Relaxed surfaces of La5Au2Sb2Bi3 (R3m)

Miller indices refer to the conventional cell with roughly a = 4.7 Å, c = 60.6 Å. A slab's termination, or an adsorbate's site, needn't be the most stable one. Unless it was free, the lattice is the bulk crystal's, which may come from another functional.

A (0 1 -1 11) slab (6 Au, 9 Bi, 15 La and 6 Sb atoms), relaxed in RPBE with the first 23 atoms held:
36
Lattice="4.7574 0 0 2.3787 25.4435 0 0 0 24.1688" pbc="T T F"
Au 4.757 16.156 6.541
Sb 2.379 19.347 7.75
Bi 2.379 23.981 7.737
Bi 4.757 3.273 7.827
La 2.379 0.87 7.95
Bi 4.757 8.003 7.936
La 4.757 21.579 7.877
La 2.379 5.608 8.041
La 2.379 10.35 8.139
Sb 4.757 12.801 8.181
La 2.379 15.579 8.386
Au 4.757 18.212 8.616
Au 2.379 12.911 9.885
Sb 4.757 16.79 11.041
La 2.379 19.129 11.06
Bi 4.757 21.505 11.107
La 2.379 23.875 11.148
Bi 2.379 0.816 11.201
La 4.757 3.174 11.235
Bi 2.379 5.574 11.299
La 4.757 7.921 11.323
Sb 2.379 10.404 11.449
Au 2.379 15.302 11.65
La 4.757 13.21 11.758
Au 4.757 10.44 13.132
La 4.757 16.743 14.25
La 4.757 21.485 14.346
La 2.379 0.819 14.45
La 2.379 5.634 14.531
Sb 2.379 14.379 14.484
Bi 2.379 19.111 14.523
Bi 2.379 23.894 14.576
Bi 4.757 3.249 14.666
Sb 4.757 8.01 14.808
Au 4.757 12.821 14.77
La 2.379 10.471 14.954

A (0 1 -1 11) slab with H added as an adsorbate (12 Au, 18 Bi, 1 H, 30 La and 12 Sb atoms), relaxed in RPBE with the first 46 atoms held:
73
Lattice="9.5148 0 0 2.3787 25.4435 0 0 0 24.1688" pbc="T T F"
Au 4.757 16.156 6.541
Au 9.515 16.156 6.541
Sb 2.379 19.347 7.75
Sb 7.136 19.347 7.75
Bi 2.379 23.981 7.737
Bi 7.136 23.981 7.737
Bi 4.757 3.273 7.827
Bi 9.515 3.273 7.827
La 2.379 0.87 7.95
La 7.136 0.87 7.95
Bi 4.757 8.003 7.936
Bi 9.515 8.003 7.936
La 4.757 21.579 7.877
La 9.515 21.579 7.877
La 2.379 5.608 8.041
La 7.136 5.608 8.041
La 2.379 10.35 8.139
La 7.136 10.35 8.139
Sb 4.757 12.801 8.181
Sb 9.515 12.801 8.181
La 2.379 15.579 8.386
La 7.136 15.579 8.386
Au 4.757 18.212 8.616
Au 9.515 18.212 8.616
Au 2.379 12.911 9.885
Au 7.136 12.911 9.885
Sb 4.757 16.79 11.041
Sb 9.515 16.79 11.041
La 2.379 19.129 11.06
La 7.136 19.129 11.06
Bi 4.757 21.505 11.107
Bi 9.515 21.505 11.107
La 2.379 23.875 11.148
La 7.136 23.875 11.148
Bi 2.379 0.816 11.201
Bi 7.136 0.816 11.201
La 4.757 3.174 11.235
La 9.515 3.174 11.235
Bi 2.379 5.574 11.299
Bi 7.136 5.574 11.299
La 4.757 7.921 11.323
La 9.515 7.921 11.323
Sb 2.379 10.404 11.449
Sb 7.136 10.404 11.449
Au 2.379 15.302 11.65
Au 7.136 15.302 11.65
La 4.757 13.215 11.782
La 9.515 13.15 11.77
Au 4.755 10.461 13.08
Au 9.515 10.406 13.211
La 4.759 16.712 14.243
La 9.517 16.703 14.241
La 4.758 21.466 14.347
La 9.515 21.465 14.348
Sb 2.399 14.337 14.445
Sb 7.12 14.337 14.447
La 2.381 0.811 14.453
La 7.135 0.811 14.453
La 2.369 5.635 14.539
La 7.147 5.634 14.539
Bi 2.378 19.083 14.522
Bi 7.139 19.084 14.519
Bi 2.379 23.877 14.574
Bi 7.137 23.876 14.578
Bi 4.758 3.237 14.659
Bi 9.516 3.227 14.664
Sb 4.758 7.961 14.772
Sb 9.515 7.984 14.826
Au 9.519 12.81 14.776
La 2.48 10.471 15.005
La 7.035 10.472 15
Au 4.762 12.869 15.005
H 4.762 11.55 16.163

A (0 1 -1 11) slab with H added as an adsorbate (12 Au, 18 Bi, 1 H, 30 La and 12 Sb atoms), relaxed in RPBE with the first 46 atoms held:
73
Lattice="9.5148 0 0 2.3787 25.4435 0 0 0 24.1688" pbc="T T F"
La 2.379 10.455 6.701
La 7.136 10.455 6.701
Sb 4.757 7.993 6.849
Sb 9.515 7.993 6.849
Au 4.757 12.802 6.877
Au 9.515 12.802 6.877
Bi 4.757 3.24 7.003
Bi 9.515 3.24 7.003
La 2.379 5.623 7.138
La 7.136 5.623 7.138
Bi 2.379 19.102 7.146
Bi 7.136 19.102 7.146
Bi 2.379 23.887 7.092
Bi 7.136 23.887 7.092
La 2.379 0.812 7.218
La 7.136 0.812 7.218
Sb 2.379 14.363 7.184
Sb 7.136 14.363 7.184
La 4.757 21.478 7.323
La 9.515 21.478 7.323
La 4.757 16.733 7.424
La 9.515 16.733 7.424
Au 4.757 10.416 8.52
Au 9.515 10.416 8.52
La 4.757 13.17 9.885
La 9.515 13.17 9.885
Au 2.379 15.302 10.019
Au 7.136 15.302 10.019
Sb 2.379 10.404 10.22
Sb 7.136 10.404 10.22
La 4.757 7.921 10.345
La 9.515 7.921 10.345
La 4.757 3.174 10.434
La 9.515 3.174 10.434
Bi 2.379 5.574 10.37
Bi 7.136 5.574 10.37
Bi 2.379 0.816 10.468
Bi 7.136 0.816 10.468
La 2.379 23.875 10.52
La 7.136 23.875 10.52
Sb 4.757 16.79 10.628
Sb 9.515 16.79 10.628
La 2.379 19.129 10.609
La 7.136 19.129 10.609
Bi 4.757 21.505 10.562
Bi 9.515 21.505 10.562
Au 2.383 13.007 11.806
Au 7.13 13.007 11.807
Au 4.758 18.297 12.948
Au 9.516 18.313 12.991
La 2.243 15.687 13.266
La 7.279 15.689 13.266
La 2.327 10.33 13.485
La 7.188 10.331 13.485
Sb 4.756 12.72 13.483
Sb 9.514 12.878 13.492
La 2.388 5.603 13.619
La 7.127 5.603 13.619
La 2.377 0.877 13.712
La 7.137 0.876 13.713
Bi 4.757 8.034 13.732
Bi 9.514 3.269 13.849
Bi 9.515 7.993 13.759
La 4.758 21.598 13.806
La 9.515 21.589 13.796
Bi 4.758 3.264 13.854
Bi 2.378 23.96 13.939
Bi 7.138 23.961 13.939
Sb 2.401 19.272 14.002
Sb 7.115 19.271 14.001
Au 4.762 14.907 15.069
Au 9.517 16.314 15.214
H 4.773 16.195 16.061

A (0 1 -1 11) slab (12 Au, 18 Bi, 30 La and 12 Sb atoms), relaxed in RPBE with the first 46 atoms held:
72
Lattice="9.5148 0 0 2.3787 25.4435 0 0 0 24.1688" pbc="T T F"
La 2.379 10.455 6.701
La 7.136 10.455 6.701
Sb 4.757 7.993 6.849
Sb 9.515 7.993 6.849
Au 4.757 12.802 6.877
Au 9.515 12.802 6.877
Bi 4.757 3.24 7.003
Bi 9.515 3.24 7.003
La 2.379 5.623 7.138
La 7.136 5.623 7.138
Bi 2.379 19.102 7.146
Bi 7.136 19.102 7.146
Bi 2.379 23.887 7.092
Bi 7.136 23.887 7.092
La 2.379 0.812 7.218
La 7.136 0.812 7.218
Sb 2.379 14.363 7.184
Sb 7.136 14.363 7.184
La 4.757 21.478 7.323
La 9.515 21.478 7.323
La 4.757 16.733 7.424
La 9.515 16.733 7.424
Au 4.757 10.416 8.52
Au 9.515 10.416 8.52
La 4.757 13.17 9.885
La 9.515 13.17 9.885
Au 2.379 15.302 10.019
Au 7.136 15.302 10.019
Sb 2.379 10.404 10.22
Sb 7.136 10.404 10.22
La 4.757 7.921 10.345
La 9.515 7.921 10.345
La 4.757 3.174 10.434
La 9.515 3.174 10.434
Bi 2.379 5.574 10.37
Bi 7.136 5.574 10.37
Bi 2.379 0.816 10.468
Bi 7.136 0.816 10.468
La 2.379 23.875 10.52
La 7.136 23.875 10.52
Sb 4.757 16.79 10.628
Sb 9.515 16.79 10.628
La 2.379 19.129 10.609
La 7.136 19.129 10.609
Bi 4.757 21.505 10.562
Bi 9.515 21.505 10.562
Au 2.411 13.007 11.822
Au 7.103 13.007 11.822
Au 9.515 18.35 13.009
La 2.129 15.721 13.23
La 7.388 15.721 13.231
Au 4.759 17.838 13.412
La 2.339 10.346 13.508
La 7.177 10.347 13.508
Sb 9.514 12.846 13.472
La 2.388 5.605 13.628
La 7.127 5.605 13.628
Sb 4.756 12.634 13.561
La 2.378 0.862 13.721
La 7.137 0.869 13.719
Bi 4.757 8.01 13.72
Bi 9.514 7.987 13.741
Bi 4.757 3.264 13.844
Bi 9.516 3.27 13.839
La 4.759 21.558 13.787
La 9.516 21.586 13.809
Sb 2.427 19.328 13.911
Sb 7.089 19.329 13.912
Bi 2.379 23.972 13.935
Bi 7.137 23.972 13.933
Au 4.758 15.237 14.574
Au 9.516 16.371 15.285
